Relaxed point defects in PAsB2 (I-42d)

Each is one defect in a periodic cell, named by the atoms that it adds and removes. Nearby atoms may have rearranged, and its site needn't be the most stable one. Unless it was free, the lattice is the bulk crystal's, which may come from another functional.

One interstitial H atom (As20B40HP20, charge +1), loosely relaxed in r2SCAN+rVV10:
81
Lattice="4.6522 0 9.2903 -9.3044 4.6522 0 -4.6522 -9.3044 0" pbc="T T T"
As -6.993 -6.98 0.033
P -9.296 -4.66 0.007
P -4.642 -4.657 0
As -11.624 -2.339 0.001
As -6.967 -2.336 0.007
As -2.317 -2.348 0.007
P -9.286 -0.01 0.004
P -4.643 -0.008 0.007
As -6.964 2.316 0.009
P -9.3 4.568 0.079
B -3.58 -8.153 1.175
B -10.372 -5.822 1.172
B -5.712 -5.829 1.165
B -8.22 -3.499 1.168
B -3.568 -3.503 1.167
B -10.372 -1.171 1.166
B -5.714 -1.177 1.166
B -1.089 -1.218 1.213
B -8.217 1.149 1.172
B -3.581 1.148 1.186
P -4.645 -6.989 2.331
As -11.62 -4.66 2.33
As -6.963 -4.661 2.323
As -2.32 -4.668 2.328
P -9.293 -2.336 2.323
P -4.631 -2.336 2.321
As -6.958 -0.009 2.323
As -2.318 -0.012 2.342
P -9.285 2.295 2.348
P -4.646 2.319 2.335
B -8.128 -5.913 3.49
B -3.489 -5.913 3.492
B -10.458 -3.405 3.489
B -5.789 -3.415 3.474
B -1.166 -3.416 3.496
B -8.123 -1.264 3.48
B -3.479 -1.265 3.494
B -5.807 1.243 3.495
B -1.156 1.245 3.496
B -8.131 3.392 3.495
P -2.329 -6.994 4.639
As -9.293 -4.659 4.643
P -6.933 -2.327 4.618
As -9.273 -0.002 4.642
As -4.633 -0.007 4.648
P -6.961 2.323 4.647
As -4.643 -4.66 4.655
P -2.315 -2.336 4.654
As 0.01 -0.011 4.651
P -2.315 2.32 4.651
B -3.4 -8.146 5.816
B -5.903 -5.819 5.815
B -1.294 -5.804 5.797
B -8.01 -3.499 5.77
B -3.396 -3.494 5.815
B -5.883 -1.163 5.809
B -1.243 -1.172 5.815
B -8.033 1.166 5.817
B -3.385 1.153 5.812
B -5.882 3.478 5.813
As -9.154 -2.153 6.799
As -4.65 -6.984 6.976
P -2.328 -4.651 6.983
P -6.966 -4.649 6.982
As -4.641 -2.33 6.973
As 0.01 -2.336 6.972
P -6.925 0.026 6.966
P -2.312 -0.009 6.973
P 2.323 -0.031 6.954
As -4.624 2.324 6.97
H -0.156 -7.841 8.002
B -3.489 -5.736 8.136
B 1.216 -5.68 8.132
B -5.803 -3.581 8.137
B -1.154 -3.585 8.137
B -3.476 -1.083 8.135
B 1.165 -1.091 8.145
B -5.779 1.082 8.14
B -1.155 1.064 8.138
B -3.485 3.572 8.142
B -1.284 -8.371 8.27

One interstitial H atom (As20B40HP20, charge -1), loosely relaxed in r2SCAN+rVV10:
81
Lattice="4.6522 0 9.2903 -9.3044 4.6522 0 -4.6522 -9.3044 0" pbc="T T T"
As -6.986 -6.99 0.011
P -9.301 -4.652 0.012
P -4.656 -4.666 0.007
As -11.641 -2.339 0.011
As -6.967 -2.33 0.018
As -2.339 -2.344 0.01
P -4.652 -0.015 0.018
P -0.006 -0.008 0.011
H -9.214 2.183 0.16
B -8.533 1.453 0.878
B -3.593 -8.15 1.171
B -10.372 -5.814 1.176
B -5.734 -5.827 1.169
B -8.226 -3.493 1.17
B -3.582 -3.511 1.175
B -10.379 -1.187 1.166
B -5.709 -1.184 1.191
B -1.124 -1.133 1.194
B -3.603 1.17 1.178
P -4.658 -6.988 2.331
As -11.64 -4.663 2.332
As -6.979 -4.663 2.332
As -2.32 -4.669 2.326
P -9.296 -2.335 2.33
P -4.644 -2.348 2.329
As -6.977 -0.005 2.307
As -2.361 0.022 2.342
P -4.665 2.322 2.339
P -0.054 -2.287 2.367
B -8.145 -5.916 3.496
B -3.492 -5.915 3.491
B -10.468 -3.409 3.488
B -5.817 -3.411 3.493
B -1.179 -3.405 3.503
B -8.125 -1.262 3.486
B -3.502 -1.262 3.502
B -5.817 1.229 3.499
B -1.172 1.252 3.501
B -8.156 3.392 3.509
P -2.324 -6.989 4.647
P -6.983 -2.334 4.641
As -9.308 -0.015 4.634
P -6.982 2.309 4.647
As -9.306 -4.664 4.654
As -4.651 -4.666 4.652
P -2.336 -2.335 4.658
As -4.657 -0.007 4.659
As -0.004 -0.002 4.661
P -2.327 2.32 4.661
B -3.402 -8.148 5.815
B -5.907 -5.821 5.819
B -1.256 -5.823 5.812
B -8.052 -3.494 5.807
B -3.409 -3.499 5.816
B -5.915 -1.175 5.811
B -1.262 -1.17 5.821
B -3.398 1.148 5.82
B -8.076 1.15 5.797
B -5.91 3.472 5.814
P -7.013 -0.019 6.947
As -4.651 -6.989 6.979
As -0.007 -6.995 6.971
P -2.327 -4.663 6.975
P -6.975 -4.645 6.964
As -4.654 -2.335 6.975
As -0.005 -2.337 6.974
P -2.325 -0.008 6.986
P 2.323 -0.017 6.975
As -4.65 2.311 6.971
B -1.171 -8.243 8.139
B -3.494 -5.731 8.142
B 1.146 -5.742 8.134
B -5.819 -3.581 8.14
B -1.168 -3.588 8.14
B -3.493 -1.095 8.141
B 1.153 -1.085 8.143
B -5.86 1.035 8.098
B -1.149 1.06 8.145
B -3.47 3.597 8.114
P -4.698 -0.044 9.251
As -2.283 2.352 9.268

One interstitial H atom (As40B80HP40, atomic moments summing to 0.6 μB), loosely relaxed in r2SCAN+rVV10:
161
Lattice="9.3044 4.6522 -9.2903 4.6522 -9.3044 -9.2903 -4.6522 9.3044 -9.2903" pbc="T T T"
B 8.14 5.909 -24.383
P 6.97 2.327 -23.216
P 6.977 6.979 -23.222
B 5.901 1.163 -22.06
B 10.557 1.162 -22.062
B 8.051 3.49 -22.06
B 5.903 5.812 -22.067
P 6.981 0.001 -20.902
P 11.63 -0.002 -20.903
As 4.652 2.328 -20.9
As 9.305 2.326 -20.9
P 6.977 4.653 -20.901
As 4.648 6.971 -20.906
B 10.469 -1.076 -19.741
B 3.493 1.078 -19.741
B 8.144 1.074 -19.74
B 5.816 3.579 -19.74
B 3.487 5.722 -19.741
B 8.143 5.726 -19.74
B 5.818 8.213 -19.747
As 11.631 -2.329 -18.579
P 0.007 -0.003 -18.571
P 4.663 0.01 -18.579
P 9.306 -0.001 -18.579
As 2.327 2.326 -18.577
As 6.982 2.329 -18.579
P 4.653 4.651 -18.578
As 6.979 6.975 -18.579
P 4.619 9.245 -18.605
H 4.923 11.337 -18.312
B 5.608 10.581 -17.531
B 10.372 -3.484 -17.418
B 3.605 -1.15 -17.41
B 8.23 -1.162 -17.418
B 1.076 1.165 -17.416
B 5.733 1.17 -17.418
B 10.379 1.162 -17.417
B 3.58 3.489 -17.418
B 8.233 3.49 -17.417
B 1.069 5.808 -17.419
B 5.728 5.813 -17.418
B 3.568 8.117 -17.417
B 3.562 12.808 -17.396
P 4.661 -2.324 -16.255
P 9.302 -2.325 -16.257
As 2.326 -0.001 -16.255
As 6.98 0.002 -16.257
P 0.001 2.326 -16.255
P 4.653 2.326 -16.256
P 9.306 2.325 -16.256
As 2.326 4.65 -16.256
As 6.979 4.651 -16.256
P 4.652 6.972 -16.257
As 2.326 9.302 -16.256
As 11.615 -4.638 -16.249
P 4.622 11.658 -16.203
B 10.462 -5.905 -15.094
B 3.486 -3.392 -15.101
B 8.141 -3.402 -15.098
B 5.82 -1.252 -15.096
B 10.467 -1.252 -15.096
B 1.164 -1.245 -15.077
B 3.489 1.25 -15.097
B 8.143 1.251 -15.095
B 1.164 3.4 -15.094
B 5.818 3.399 -15.094
B 3.493 5.9 -15.095
B 8.141 5.904 -15.096
B 1.165 8.049 -15.097
B 5.812 8.057 -15.103
B 3.479 10.553 -15.075
As 4.647 -4.653 -13.94
As 9.301 -4.655 -13.934
P 2.326 -2.326 -13.93
P 6.978 -2.33 -13.936
As -0.003 0.007 -13.926
As 4.65 -0.002 -13.937
As 9.305 -0.002 -13.933
P 2.327 2.325 -13.933
P 6.979 2.323 -13.932
As 0.002 4.652 -13.932
As 4.655 4.65 -13.932
P 2.331 6.977 -13.936
P 6.977 6.98 -13.939
As 0.002 9.304 -13.936
As 4.652 9.303 -13.932
B 3.398 -5.816 -12.776
B 8.049 -5.817 -12.773
B 5.903 -3.491 -12.775
B 3.4 -1.164 -12.772
B 8.051 -1.168 -12.778
B 1.253 1.166 -12.769
B 5.898 1.16 -12.779
B 10.559 1.16 -12.775
B -1.251 3.49 -12.771
B 3.403 3.487 -12.772
B 8.056 3.484 -12.769
B 1.259 5.814 -12.777
B 5.907 5.812 -12.773
B -1.249 8.142 -12.777
B 3.403 8.139 -12.772
As 4.651 -6.981 -11.612
P 6.975 -4.656 -11.612
As 4.648 -2.331 -11.612
P 2.326 -0.001 -11.61
P 6.962 -0.01 -11.625
As 0.001 2.327 -11.608
As 4.653 2.323 -11.61
As 9.311 2.317 -11.605
P 6.981 4.647 -11.609
P -2.325 4.651 -11.611
P 2.329 4.651 -11.612
As 0.01 6.98 -11.617
As 4.654 6.976 -11.611
P -2.32 9.315 -11.622
B 5.814 -5.73 -10.45
B 3.487 -3.582 -10.45
B 5.808 -1.081 -10.452
B 8.123 1.047 -10.465
B 1.168 3.576 -10.45
B -1.14 5.718 -10.462
B 3.492 5.724 -10.451
B -3.467 8.24 -10.46
B 1.168 8.232 -10.451
B 1.163 -1.075 -10.449
B 3.49 1.072 -10.45
B 5.818 3.574 -10.447
B 8.145 5.72 -10.448
P 4.649 -4.657 -9.289
As 2.325 -2.329 -9.289
As 6.968 -2.336 -9.291
P 0 -0.001 -9.288
P 4.649 -0.005 -9.288
As 2.328 2.325 -9.288
As 6.976 2.317 -9.282
P 0.009 4.649 -9.29
P 4.652 4.65 -9.287
As -2.256 7.007 -9.315
As 2.329 6.978 -9.29
B 3.578 -5.819 -8.127
B 3.578 -1.168 -8.128
B 1.075 1.162 -8.129
B 5.721 1.158 -8.126
B -1.072 3.491 -8.133
B 3.579 3.487 -8.128
B 1.078 5.816 -8.13
As 2.326 -4.654 -6.966
P 4.653 -2.33 -6.967
As 2.326 -0.002 -6.967
P -0.001 2.326 -6.969
P 4.65 2.323 -6.966
As -2.324 4.658 -6.976
As 2.325 4.651 -6.968
B 3.49 -3.403 -5.805
B 1.164 -1.253 -5.805
B 3.487 1.25 -5.806
B 1.161 3.401 -5.81
P 2.328 -2.328 -4.644
As 0 -0.001 -4.643
P 2.323 2.328 -4.647
B 1.252 1.167 -3.488
